Relaxed point defects in NdMg2 (Fd-3m)

Each is one defect in a periodic cell, named by the atoms that it adds and removes. Nearby atoms may have rearranged, and its site needn't be the most stable one. Unless it was free, the lattice is the bulk crystal's, which may come from another functional.

One interstitial H atom (HMg8Nd4), relaxed in r2SCAN with the lattice free:
13
Lattice="-4.3359 0.0382 -4.3231 -0.0557 -0.0736 8.7018 8.669 8.617 8.5724" pbc="T T T"
Nd -1.135 3.2 -1.07
Mg -0.011 0.005 0.002
Mg -0.011 2.152 2.17
Mg 2.155 6.477 4.235
Mg -2.212 2.132 4.349
Mg -0.01 4.303 4.344
Nd 1.05 1.105 5.449
Mg 2.164 4.309 6.499
Nd 3.239 7.531 7.472
H 1.63 5.955 7.596
Nd 1.026 5.305 9.675
Mg 4.313 6.443 10.791
Mg 6.453 8.546 15.092
